Relaxed surfaces of GeBeN2 (Pna21)

Miller indices refer to the conventional cell with roughly a = 5.1 Å, b = 5.9 Å, c = 4.8 Å. A slab's termination, or an adsorbate's site, needn't be the most stable one. Unless it was free, the lattice is the bulk crystal's, which may come from another functional.

A (010) slab (8 Be, 8 Ge and 16 N atoms), relaxed in r2SCAN:
32
Lattice="4.8376 0 0 0 5.1441 0 0 0 24.3254" pbc="T T F"
N 1.679 2.93 7.039
N 4.246 4.632 7
Be 0.11 3.139 7.21
Ge 2.487 4.463 7.19
Ge 4.827 0.484 8.43
Be 2.403 2.142 8.394
N 4.174 2.202 8.407
N 1.851 0.483 8.482
N 1.86 3.041 9.907
Ge 4.83 3.051 9.956
Be 2.419 4.739 9.967
N 4.187 4.786 9.991
N 1.765 0.392 11.373
Be 4.831 0.426 11.418
Ge 2.41 2.122 11.42
N 4.277 2.126 11.468
Be 4.831 2.998 12.907
Ge 2.41 4.694 12.906
N 4.277 4.698 12.857
N 1.765 2.964 12.953
N 4.187 2.214 14.334
N 1.86 0.469 14.418
Ge 4.83 0.479 14.37
Be 2.419 2.167 14.359
N 1.851 3.055 15.843
Ge 4.827 3.056 15.895
Be 2.403 4.714 15.932
N 4.174 4.774 15.918
Be 0.11 0.566 17.115
Ge 2.487 1.891 17.135
N 1.679 0.358 17.287
N 4.246 2.059 17.325

A (100) slab (8 Be, 8 Ge and 16 N atoms), relaxed in r2SCAN:
32
Lattice="4.8376 0 0 0 5.9063 0 0 0 22.5422" pbc="T T F"
N 4.257 5.118 7.021
N 4.108 2.303 7.059
Ge 2.512 5.146 7.15
Be 2.559 2.224 7.272
Be 4.805 3.639 7.698
N 1.817 0.788 7.774
Ge 4.781 0.826 7.752
N 1.733 3.626 7.768
Be 2.451 0.728 9.633
N 4.195 0.678 9.588
Ge 2.426 3.685 9.558
N 4.275 3.744 9.566
N 1.855 2.158 10.421
Ge 4.82 2.2 10.422
N 1.77 5.214 10.363
Be 4.833 5.172 10.367
N 4.274 5.111 12.122
Ge 2.401 5.153 12.12
Be 2.415 2.219 12.175
N 4.189 2.261 12.179
Be 0.032 3.681 12.909
Ge 0.007 0.732 12.984
N 1.856 0.791 12.976
N 1.776 3.631 12.955
Be 2.387 0.686 14.844
N 4.152 0.673 14.774
N 4.236 3.742 14.768
Ge 2.362 3.779 14.79
Be 0.14 5.177 15.27
Ge 0.093 2.193 15.392
N 1.838 2.164 15.521
N 1.69 5.256 15.483

A (120) slab (16 Be, 16 Ge and 32 N atoms), relaxed in r2SCAN:
64
Lattice="4.8376 0 0 0 11.863 0 0 0 22.5666" pbc="T T F"
N 1.685 11.833 7.008
N 1.843 3.02 7.054
N 1.865 5.948 7.13
N 1.682 8.815 7.071
Ge 0.146 6.022 7.182
Ge 0.107 2.991 7.271
Be 0.131 8.924 7.271
Be 0.112 11.82 7.288
Be 2.39 7.476 7.69
Ge 2.368 10.292 7.749
Ge 2.376 1.414 7.794
N 4.241 1.418 7.813
Be 2.392 4.504 7.758
N 4.131 4.492 7.815
N 4.153 7.515 7.81
N 4.252 10.395 7.799
N 1.756 4.446 9.527
N 1.772 1.438 9.594
Be 0.022 1.474 9.636
N 1.846 7.491 9.6
Ge 4.835 7.473 9.608
Ge 0.007 10.423 9.602
N 1.865 10.415 9.637
Be 0.024 4.472 9.652
Be 2.409 0.014 10.413
N 4.186 0.099 10.399
Ge 2.415 2.957 10.4
N 4.289 2.987 10.361
Ge 2.398 5.941 10.402
N 4.269 5.897 10.429
Be 2.395 8.947 10.42
N 4.164 8.939 10.481
N 1.85 0.085 12.138
N 1.745 8.906 12.086
Be 4.814 8.898 12.147
Ge 4.817 0.041 12.165
N 1.871 2.995 12.206
Ge 4.834 3.025 12.167
N 1.767 5.883 12.168
Be 4.828 5.968 12.154
Be 2.442 1.51 12.915
Be 2.441 4.508 12.931
N 4.284 7.43 12.93
N 4.175 1.536 13.04
N 4.191 4.544 12.973
Ge 2.426 7.422 12.965
Ge 2.417 10.372 12.959
N 4.265 10.354 12.966
N 1.712 1.49 14.752
Be 4.811 1.478 14.808
N 1.822 4.564 14.754
Ge 4.795 4.568 14.773
N 1.833 7.45 14.768
Ge 4.786 7.553 14.818
N 1.734 10.33 14.757
Be 4.809 10.369 14.877
Ge 2.526 2.991 15.295
Be 2.531 6.025 15.278
Be 2.549 8.921 15.295
N 4.283 0.034 15.437
Ge 2.564 11.823 15.384
N 4.262 2.961 15.513
N 4.1 9.03 15.496
N 4.104 6.012 15.558

A (110) slab (12 Be, 12 Ge and 24 N atoms), relaxed in r2SCAN with the first 19 atoms held:
48
Lattice="4.8376 0 0 0 7.8324 0 0 0 24.9704" pbc="T T F"
N 4.187 7.029 10.262
N 1.768 3.612 10.835
Be 4.835 3.669 10.829
Be 2.416 2.012 11.177
N 4.187 2.07 11.171
N 1.768 6.485 11.744
Be 4.835 6.471 11.8
Ge 2.415 4.781 12.11
N 4.281 4.819 12.082
N 1.862 1.506 12.774
Ge 4.834 1.473 12.808
Ge 2.415 7.587 13.077
N 4.281 7.555 13.111
N 1.862 4.241 13.803
Ge 4.834 4.279 13.775
Be 2.416 2.589 14.085
N 4.187 2.575 14.141
N 1.768 6.99 14.714
Be 4.835 7.048 14.708
N 1.671 0.184 7.094
Be 0.077 0.206 7.211
N 4.1 6.654 7.37
Be 2.505 6.715 7.526
N 1.685 3.114 7.931
Ge 2.382 1.448 8.139
N 4.258 1.502 8.195
Be 0.108 3.022 8.218
Ge 4.825 5.929 8.838
N 1.851 5.948 8.91
Ge 2.407 4.208 9.159
N 4.267 4.182 9.229
Ge 0.005 0.883 9.889
N 1.87 0.875 9.941
Be 2.419 7.066 10.187
Be 2.438 5.422 14.976
N 4.191 5.45 15.07
N 1.72 2.01 15.664
Be 4.801 2.006 15.684
Ge 2.404 0.306 16.016
N 4.255 0.393 15.985
Ge 2.516 3.205 16.735
N 1.817 4.861 16.762
Ge 4.794 4.873 16.763
N 4.259 3.111 16.929
N 1.79 7.504 17.613
Be 2.513 6.055 17.736
Ge 4.821 7.647 17.724
N 4.086 5.974 18.014

A (210) slab (20 Be, 20 Ge and 40 N atoms), relaxed in r2SCAN with the first 32 atoms held:
80
Lattice="4.8376 0 0 0 12.884 0 0 0 25.3756" pbc="T T F"
Be 2.416 4.946 10.534
N 4.187 5.003 10.546
N 1.768 6.574 10.69
Be 4.835 6.631 10.702
Be 2.416 10.035 11.123
N 4.187 10.005 11.173
Ge 4.834 11.741 11.336
N 1.862 11.696 11.351
Ge 2.415 2.221 11.666
N 4.281 2.18 11.689
Ge 4.834 3.94 11.928
N 1.862 3.982 11.905
N 4.281 7.35 12.243
Ge 2.415 7.305 12.258
N 1.768 9.04 12.422
Be 4.835 9.01 12.471
Be 2.416 12.415 12.893
N 4.187 12.472 12.904
N 1.768 1.159 13.048
Be 4.835 1.216 13.06
Be 2.416 4.62 13.481
N 4.187 4.59 13.531
N 1.862 6.28 13.709
Ge 4.834 6.326 13.694
N 4.281 9.649 14.047
Ge 2.415 9.69 14.024
Ge 4.834 11.409 14.286
N 1.862 11.451 14.263
Ge 2.415 1.89 14.616
N 4.281 1.935 14.601
N 1.768 3.625 14.78
Be 4.835 3.595 14.829
Ge 2.418 0.08 6.88
N 4.226 0.101 7.003
N 1.836 1.854 7.213
Ge 0.095 1.655 7.426
N 4.236 5.363 7.59
Ge 2.474 5.399 7.738
N 1.661 6.973 7.751
Be 0.07 6.828 8.015
N 4.104 10.435 8.198
N 1.738 11.947 8.316
Be 4.823 11.893 8.255
Be 2.55 10.476 8.45
Be 2.406 2.524 8.736
N 4.146 2.554 8.783
N 1.83 4.175 8.923
Ge 4.807 4.258 8.967
N 4.259 7.616 9.32
Ge 2.403 7.688 9.317
N 1.833 9.407 9.536
Ge 4.795 9.426 9.482
Ge 2.421 12.724 9.897
N 4.278 12.801 9.899
N 1.756 1.58 10.052
Be 0 1.512 10.182
Be 2.417 7.018 15.256
N 4.196 7.054 15.263
N 1.784 8.634 15.421
Be 0.033 8.659 15.356
N 4.163 12.044 15.884
Be 2.401 12.097 15.94
N 1.846 0.851 16.053
Ge 4.817 0.891 16.126
N 4.258 4.238 16.42
Ge 2.388 4.219 16.473
N 1.844 6.013 16.635
Ge 4.825 5.955 16.662
Be 0.116 11.004 16.926
Ge 2.359 9.519 17.042
N 4.23 9.488 17.051
N 1.681 11.144 17.092
Be 2.493 1.743 17.403
N 4.092 1.705 17.542
Be 0.085 3.082 17.52
N 1.68 3.116 17.69
Be 2.496 6.855 17.921
N 4.082 6.686 18.194
Ge 0.062 8.266 18.202
N 1.815 8.292 18.347

A (320) slab (28 Be, 28 Ge and 56 N atoms), relaxed in r2SCAN with the first 64 atoms held:
112
Lattice="4.8376 0 0 0 20.4891 0 0 0 24.4112" pbc="T T F"
N 4.281 13.274 9.933
N 1.768 14.974 9.916
Be 2.416 3.015 9.994
N 4.187 2.99 10.047
N 1.862 4.69 10.03
Ge 4.834 4.733 10.01
Ge 2.415 8.113 9.95
N 4.281 8.075 9.978
N 1.862 9.89 9.985
Ge 4.834 9.851 10.012
Ge 2.415 13.231 9.953
Be 4.835 14.95 9.968
Be 2.416 18.38 9.995
N 4.187 18.438 10
N 1.768 20.016 9.963
Be 4.835 20.073 9.967
Ge 2.415 0.433 11.436
N 4.281 0.476 11.416
N 1.768 2.176 11.399
N 1.768 7.217 11.446
Ge 2.415 15.804 11.433
Be 4.835 2.151 11.451
Be 2.416 5.582 11.478
N 4.187 5.64 11.483
Be 4.835 7.275 11.45
Be 2.416 10.705 11.477
N 4.187 10.681 11.53
N 1.862 12.381 11.512
Ge 4.834 12.424 11.493
N 4.281 15.766 11.461
Ge 4.834 17.542 11.495
N 1.862 17.58 11.468
Ge 2.415 3.006 12.916
N 4.281 2.967 12.944
Ge 2.415 8.124 12.919
N 4.281 8.167 12.899
Be 4.835 9.842 12.934
N 1.768 9.866 12.881
N 1.768 14.908 12.928
Be 4.835 14.966 12.933
Ge 4.834 4.743 12.978
N 1.862 4.782 12.95
Be 2.416 13.273 12.961
N 4.187 13.33 12.966
Be 2.416 18.396 12.96
N 4.187 18.372 13.013
N 1.862 20.071 12.995
Ge 4.834 20.115 12.975
Be 2.416 0.474 14.444
N 4.187 0.532 14.448
N 1.768 2.109 14.411
Be 4.835 2.167 14.416
Be 2.416 5.598 14.443
Ge 2.415 10.696 14.399
N 4.281 10.658 14.426
N 1.862 12.473 14.433
Ge 2.415 15.814 14.401
N 4.281 15.857 14.382
Be 4.835 17.533 14.417
N 1.768 17.557 14.364
N 4.187 5.573 14.495
N 1.862 7.273 14.478
Ge 4.834 7.316 14.458
Ge 4.834 12.434 14.461
Ge 2.388 18.317 6.782
N 1.688 20.069 6.947
N 4.245 13.148 6.969
N 1.814 14.917 7.013
Ge 2.487 13.254 7.146
N 4.205 18.505 7.067
Be 0.121 19.92 7.2
Ge 0.063 14.792 7.253
Ge 2.391 0.383 8.384
N 4.258 0.421 8.411
N 1.745 12.24 8.447
N 4.262 5.641 8.501
N 1.684 7.265 8.457
Be 4.817 12.185 8.474
N 4.143 15.816 8.511
Be 2.398 15.868 8.536
N 1.844 17.463 8.511
Ge 4.836 17.577 8.486
N 1.877 2.183 8.568
Ge 2.49 5.688 8.625
N 4.147 10.727 8.586
Ge 0.136 2.031 8.741
Be 0.094 7.154 8.757
Be 2.593 10.782 8.789
Be 0.142 4.655 15.638
Be 0.109 9.658 15.638
N 1.704 4.804 15.74
Be 2.533 8.334 15.685
Be 2.537 13.408 15.652
N 4.132 8.279 15.799
N 1.715 9.723 15.755
N 4.243 3.148 15.917
Ge 2.365 3.187 15.916
N 4.116 13.261 15.89
N 4.259 18.358 15.917
N 1.844 20.143 15.93
N 1.84 14.893 15.952
Ge 4.801 14.937 16.031
Ge 2.391 18.334 15.99
Ge 4.826 20.082 15.964
Be 2.498 0.641 17.106
Be 0.095 17.313 17.127
Ge 0.071 2.072 17.221
Be 2.496 15.981 17.174
N 4.086 15.965 17.304
N 1.679 17.371 17.303
N 4.084 0.509 17.399
N 1.823 2.124 17.359

A (320) slab (28 Be, 28 Ge and 56 N atoms), relaxed in r2SCAN with the first 64 atoms held:
112
Lattice="4.8376 0 0 0 20.4891 0 0 0 24.4112" pbc="T T F"
N 4.281 13.274 9.933
N 1.768 14.974 9.916
Be 2.416 3.015 9.994
N 4.187 2.99 10.047
N 1.862 4.69 10.03
Ge 4.834 4.733 10.01
Ge 2.415 8.113 9.95
N 4.281 8.075 9.978
N 1.862 9.89 9.985
Ge 4.834 9.851 10.012
Ge 2.415 13.231 9.953
Be 4.835 14.95 9.968
Be 2.416 18.38 9.995
N 4.187 18.438 10
N 1.768 20.016 9.963
Be 4.835 20.073 9.967
Ge 2.415 0.433 11.436
N 4.281 0.476 11.416
N 1.768 2.176 11.399
N 1.768 7.217 11.446
Ge 2.415 15.804 11.433
Be 4.835 2.151 11.451
Be 2.416 5.582 11.478
N 4.187 5.64 11.483
Be 4.835 7.275 11.45
Be 2.416 10.705 11.477
N 4.187 10.681 11.53
N 1.862 12.381 11.512
Ge 4.834 12.424 11.493
N 4.281 15.766 11.461
Ge 4.834 17.542 11.495
N 1.862 17.58 11.468
Ge 2.415 3.006 12.916
N 4.281 2.967 12.944
Ge 2.415 8.124 12.919
N 4.281 8.167 12.899
Be 4.835 9.842 12.934
N 1.768 9.866 12.881
N 1.768 14.908 12.928
Be 4.835 14.966 12.933
Ge 4.834 4.743 12.978
N 1.862 4.782 12.95
Be 2.416 13.273 12.961
N 4.187 13.33 12.966
Be 2.416 18.396 12.96
N 4.187 18.372 13.013
N 1.862 20.071 12.995
Ge 4.834 20.115 12.975
Be 2.416 0.474 14.444
N 4.187 0.532 14.448
N 1.768 2.109 14.411
Be 4.835 2.167 14.416
Be 2.416 5.598 14.443
Ge 2.415 10.696 14.399
N 4.281 10.658 14.426
N 1.862 12.473 14.433
Ge 2.415 15.814 14.401
N 4.281 15.857 14.382
Be 4.835 17.533 14.417
N 1.768 17.557 14.364
N 4.187 5.573 14.495
N 1.862 7.273 14.478
Ge 4.834 7.316 14.458
Ge 4.834 12.434 14.461
Ge 2.397 18.33 6.847
N 4.246 13.137 7.013
Ge 2.456 13.18 7.044
N 1.685 20.065 6.953
N 1.827 14.911 7.056
N 4.208 18.497 7.07
Be 0.115 19.918 7.205
Ge 0.078 14.761 7.276
Ge 2.389 0.39 8.391
N 4.256 0.423 8.408
N 4.262 5.637 8.5
N 1.683 7.262 8.456
N 1.752 12.247 8.466
Be 4.826 12.176 8.459
Be 2.399 15.83 8.517
N 4.147 15.811 8.519
N 1.844 17.458 8.508
Ge 4.83 17.552 8.493
N 1.875 2.184 8.564
Ge 2.491 5.691 8.628
N 4.147 10.715 8.587
Ge 0.133 2.035 8.739
Be 0.092 7.158 8.755
Be 2.592 10.795 8.79
Be 0.142 4.655 15.638
Be 0.107 9.659 15.638
N 1.704 4.805 15.743
Be 2.532 8.329 15.686
Be 2.538 13.408 15.652
N 4.131 8.278 15.799
N 1.714 9.721 15.754
N 4.243 3.148 15.916
Ge 2.364 3.188 15.917
N 4.117 13.261 15.892
N 4.259 18.356 15.919
N 1.845 20.142 15.93
N 1.84 14.895 15.954
Ge 4.8 14.937 16.028
Ge 2.39 18.333 15.988
Ge 4.826 20.081 15.964
Be 2.499 0.641 17.106
Be 0.094 17.315 17.131
Ge 0.072 2.073 17.22
Be 2.495 15.98 17.176
N 4.088 15.965 17.306
N 1.681 17.374 17.309
N 4.085 0.509 17.398
N 1.823 2.124 17.359

A (110) slab (24 Be, 24 Ge and 48 N atoms), relaxed in r2SCAN:
96
Lattice="4.8376 0 0 0 15.6647 0 0 0 25.885" pbc="T T F"
N 1.677 0.197 6.991
Be 0.1 0.147 7.149
N 4.102 14.427 7.277
Be 2.525 14.577 7.437
N 1.683 3.1 7.89
N 1.664 10.923 7.913
Ge 2.373 1.393 8.08
N 4.251 1.485 8.18
Be 0.113 2.964 8.156
Be 0.074 10.872 8.202
N 4.242 9.336 8.251
Ge 2.479 9.431 8.387
Ge 4.805 13.801 8.767
N 1.839 13.796 8.87
N 1.849 5.945 8.986
Ge 2.378 4.163 9.127
N 4.24 4.167 9.15
Ge 0.109 5.808 9.181
N 4.264 12.017 9.207
Ge 2.41 12.111 9.161
Ge 0.005 0.868 9.868
N 1.87 0.882 9.918
N 1.838 8.641 9.905
Ge 4.819 8.715 9.889
Be 2.398 7.016 10.207
N 4.152 7.024 10.249
Be 2.423 14.913 10.184
N 4.191 14.838 10.253
N 1.771 3.618 10.835
N 1.778 11.448 10.827
Be 0.004 11.536 10.821
Be 0.025 3.606 10.899
Be 2.411 1.98 11.146
N 4.192 2.065 11.16
Be 2.431 9.896 11.207
N 4.19 9.885 11.169
N 1.77 14.326 11.746
N 1.767 6.486 11.762
Be 4.837 14.32 11.762
Be 0.015 6.447 11.867
Ge 2.419 4.755 12.113
N 4.291 4.818 12.082
Ge 2.42 12.643 12.089
N 4.287 12.639 12.073
Ge 0 1.459 12.803
N 1.865 1.513 12.78
Ge 0.002 9.31 12.805
N 1.869 9.338 12.77
Ge 2.421 7.582 13.08
N 4.288 7.555 13.115
Ge 2.418 15.433 13.082
N 4.283 15.38 13.105
Ge 0.001 4.249 13.796
N 1.868 4.253 13.812
Ge 0 12.138 13.772
N 1.872 12.075 13.803
Be 2.434 10.446 14.018
Be 2.418 2.572 14.123
N 4.189 2.567 14.139
N 4.186 10.407 14.123
Be 0.012 6.996 14.678
N 1.771 7.008 14.716
N 1.773 14.828 14.725
Be 4.83 14.913 14.739
Be 2.444 13.286 14.986
Be 2.423 5.356 15.064
N 4.197 5.445 15.058
N 4.19 13.275 15.05
N 1.773 2.054 15.632
N 1.733 9.868 15.636
Be 0.004 1.979 15.701
Be 4.817 9.877 15.678
N 4.289 0.346 15.967
Ge 2.423 0.36 16.017
Ge 2.4 8.178 15.996
N 4.257 8.252 15.98
Ge 4.829 4.782 16.724
N 1.846 4.876 16.678
Ge 2.528 11.084 16.704
N 1.821 12.725 16.735
Ge 4.797 12.73 16.758
N 4.267 10.947 16.899
N 4.258 3.096 17.015
Ge 2.386 3.091 17.118
Ge 0.06 7.461 17.498
N 1.823 7.557 17.634
Be 2.493 6.021 17.683
Be 2.532 13.928 17.729
N 1.832 15.408 17.705
Ge 4.792 15.499 17.805
N 4.083 5.969 17.972
N 4.102 13.793 17.995
Be 0.106 2.315 18.448
N 1.684 2.466 18.608
Be 2.519 1.081 18.736
N 4.096 1.031 18.894

A (210) slab (40 Be, 40 Ge and 80 N atoms), relaxed in r2SCAN:
160
Lattice="4.8376 0 0 0 25.7681 0 0 0 25.9523" pbc="T T F"
N 4.247 0.097 6.937
Ge 2.456 0.116 6.975
N 1.835 1.848 7.179
Ge 0.088 1.667 7.397
N 4.243 5.381 7.58
N 4.233 18.202 7.6
Ge 2.481 5.423 7.737
N 1.668 6.992 7.755
Ge 2.481 18.227 7.753
N 1.665 19.814 7.755
Be 0.078 6.849 8.015
Be 0.079 19.633 8.03
N 4.109 10.511 8.226
N 4.11 23.323 8.196
N 1.74 24.82 8.292
Be 4.82 24.769 8.262
Be 2.526 10.589 8.429
N 1.675 11.948 8.419
Be 2.558 23.328 8.447
Be 0.078 11.889 8.55
Be 2.411 2.548 8.733
N 4.149 2.564 8.748
N 1.833 4.175 8.891
Ge 4.816 4.276 8.948
N 4.097 15.354 8.886
N 1.808 17.013 8.902
Ge 4.775 16.975 8.912
Be 2.536 15.502 9.056
N 4.271 7.635 9.321
Ge 2.416 7.726 9.309
Ge 2.409 20.535 9.293
N 4.266 20.482 9.311
N 1.846 9.425 9.549
Ge 4.81 9.458 9.466
N 1.842 22.271 9.522
Ge 4.808 22.268 9.45
Ge 2.398 12.749 9.834
N 4.265 12.781 9.916
Ge 2.426 25.611 9.892
N 4.282 25.681 9.867
N 1.764 1.583 10.032
Be 4.82 14.412 10.038
N 1.742 14.472 10.105
Be 0.009 1.509 10.164
N 4.198 5.002 10.527
N 4.202 17.872 10.527
Be 2.446 4.991 10.599
Be 2.454 17.848 10.608
N 1.783 6.588 10.682
Be 0.008 6.663 10.708
Be 0.001 19.484 10.707
N 1.78 19.455 10.688
Be 2.431 10.086 11.142
Be 2.427 22.896 11.127
N 4.194 22.859 11.145
N 4.2 9.998 11.191
Ge 0.002 11.751 11.34
N 1.856 24.571 11.298
Ge 4.821 24.588 11.304
N 1.871 11.726 11.396
N 4.284 2.195 11.647
Ge 2.419 2.22 11.664
Ge 2.418 15.093 11.704
N 4.274 15.057 11.769
Ge 0.007 3.94 11.926
N 1.87 3.99 11.87
Ge 4.829 16.817 11.919
N 1.865 16.867 11.914
N 4.293 7.345 12.241
N 4.29 20.224 12.235
Ge 2.426 7.318 12.262
Ge 2.424 20.192 12.26
Be 0.009 9.02 12.435
N 1.777 9.043 12.435
Be 0.005 21.887 12.444
N 1.777 21.921 12.412
Be 2.417 12.43 12.89
N 4.187 12.469 12.938
Be 2.419 25.298 12.871
N 4.183 25.354 12.854
N 1.768 1.161 13.014
Be 4.836 1.2 13.062
N 1.764 14.045 13.098
Be 0 14.101 13.081
Be 2.428 4.61 13.517
N 4.196 4.588 13.517
Be 2.424 17.512 13.509
N 4.196 17.477 13.54
Ge 0.007 6.313 13.69
N 1.874 6.285 13.712
Ge 0.005 19.207 13.692
N 1.871 19.174 13.717
Ge 2.426 9.69 14.027
N 4.284 22.532 14.038
Ge 2.41 22.582 14.034
N 4.289 9.641 14.082
N 1.855 24.342 14.184
Ge 4.837 24.306 14.248
Ge 0 11.411 14.288
N 1.865 11.435 14.305
Ge 2.421 1.879 14.612
N 4.29 1.904 14.557
Ge 2.402 14.81 14.648
N 4.275 14.828 14.654
Be 0.013 3.544 14.81
N 1.782 3.632 14.762
Be 0.008 16.502 14.826
N 1.775 16.539 14.808
Be 2.427 6.967 15.245
Be 2.42 19.915 15.245
N 4.202 7.042 15.27
N 4.199 19.944 15.264
Be 0.036 21.551 15.344
Be 0.027 8.64 15.353
N 1.78 8.628 15.425
N 1.783 21.527 15.425
Be 2.428 12.121 15.788
N 4.161 24.926 15.847
N 4.183 12.048 15.92
Be 2.401 24.987 15.915
N 1.846 0.849 16.036
Ge 4.816 0.881 16.119
N 1.863 13.717 16.086
Ge 0.007 13.788 16.06
N 4.265 4.205 16.403
N 4.261 17.128 16.43
Ge 2.391 4.173 16.486
Ge 2.389 17.131 16.502
Ge 4.835 5.905 16.643
N 1.852 5.995 16.631
N 1.847 18.916 16.641
Ge 4.828 18.864 16.66
Be 0.117 23.896 16.897
Ge 2.398 9.354 17.004
Ge 2.357 22.424 17.04
N 4.252 9.456 17.062
N 4.227 22.386 17.051
N 1.678 24.045 17.066
N 1.731 11.067 17.204
Be 4.83 11.082 17.219
Be 2.497 1.741 17.403
N 4.093 1.682 17.533
Be 0.107 3.042 17.523
Be 0.139 16.071 17.506
N 1.691 3.12 17.726
Be 2.401 14.629 17.69
N 4.158 14.578 17.66
N 1.691 16.076 17.756
Be 2.497 6.781 17.937
Be 2.498 19.765 17.922
N 4.087 6.639 18.197
Ge 0.062 8.208 18.215
N 4.084 19.585 18.197
Ge 0.062 21.171 18.2
N 1.824 8.249 18.372
N 1.814 21.197 18.353
Ge 2.507 11.963 18.555
N 4.254 11.782 18.773
Ge 0.038 13.514 18.978
N 1.828 13.533 19.015
